Relaxed surfaces of CoFe (Pm-3m)

Miller indices refer to the conventional cell with roughly a = 2.8 Å. A slab's termination, or an adsorbate's site, needn't be the most stable one. Unless it was free, the lattice is the bulk crystal's, which may come from another functional.

A (110) slab (7 Co and 7 Fe atoms, net moment 33.2 μB), relaxed in r2SCAN:
14
Lattice="2.838 0 0 0 4.0136 0 0 0 26.1808" pbc="T T F"
Fe 1.419 0 7.073
Co 0 2.007 7.171
Co 0 0 9.089
Fe 1.419 2.007 9.068
Fe 1.419 0 11.083
Co 0 2.007 11.095
Co 0 0 13.09
Fe 1.419 2.007 13.09
Fe 1.419 0 15.098
Co 0 2.007 15.086
Co 0 0 17.091
Fe 1.419 2.007 17.112
Co 0 2.007 19.01
Fe 1.419 0 19.108

A (211) slab (9 Co and 9 Fe atoms, net moment 43.3 μB), relaxed in r2SCAN:
18
Lattice="4.0136 0 0 0 4.9156 0 0 0 23.409" pbc="T T F"
Co 0 1.606 7.223
Fe 0 4.025 7.163
Co 2.007 0.003 8.223
Fe 2.007 2.479 8.163
Fe 0 0.828 9.391
Co 0 3.282 9.403
Co 2.007 1.645 10.548
Fe 2.007 4.1 10.538
Co 0 0 11.705
Fe 0 2.458 11.705
Fe 2.007 0.816 12.871
Co 2.007 3.271 12.861
Co 0 1.633 14.006
Fe 0 4.087 14.018
Fe 2.007 2.437 15.246
Co 2.007 4.913 15.186
Fe 0 0.891 16.246
Co 0 3.309 16.186

A (210) slab (18 Co and 18 Fe atoms, net moment 86.6 μB), relaxed in r2SCAN:
36
Lattice="2.838 0 0 0 12.6921 0 0 0 25.5629" pbc="T T F"
Fe 1.419 12.071 7.188
Co 0 1.209 7.809
Co 0 7.61 7.823
Fe 1.419 9.474 8.313
Fe 1.419 3.149 8.359
Co 0 5.064 9.003
Co 0 11.39 8.99
Fe 1.419 0.625 9.636
Fe 1.419 6.966 9.577
Co 0 8.891 10.248
Co 0 2.537 10.255
Fe 1.419 4.453 10.85
Fe 1.419 10.783 10.889
Co 0 6.351 11.52
Co 0 12.685 11.531
Fe 1.419 8.248 12.135
Fe 1.419 1.909 12.158
Co 0 3.808 12.781
Co 0 10.154 12.781
Fe 1.419 5.706 13.405
Fe 1.419 12.06 13.428
Co 0 1.264 14.043
Co 0 7.623 14.032
Fe 1.419 3.162 14.713
Fe 1.419 9.525 14.674
Co 0 5.078 15.308
Co 0 11.416 15.315
Fe 1.419 6.99 15.927
Fe 1.419 0.649 15.986
Co 0 2.551 16.56
Co 0 8.918 16.573
Fe 1.419 4.466 17.204
Fe 1.419 10.833 17.25
Co 0 0.005 17.74
Co 0 6.406 17.754
Fe 1.419 8.236 18.375

A (100) slab (5 Co and 5 Fe atoms, net moment 24.1 μB), relaxed in r2SCAN with the first 4 atoms held:
10
Lattice="2.838 0 0 0 2.838 0 0 0 26.9112" pbc="T T F"
Fe 1.419 1.419 11.327
Co 0 0 12.746
Fe 1.419 1.419 14.165
Co 0 0 15.584
Co 0 0 7.211
Fe 1.419 1.419 8.468
Co 0 0 9.961
Fe 1.419 1.419 16.996
Co 0 0 18.433
Fe 1.419 1.419 19.778
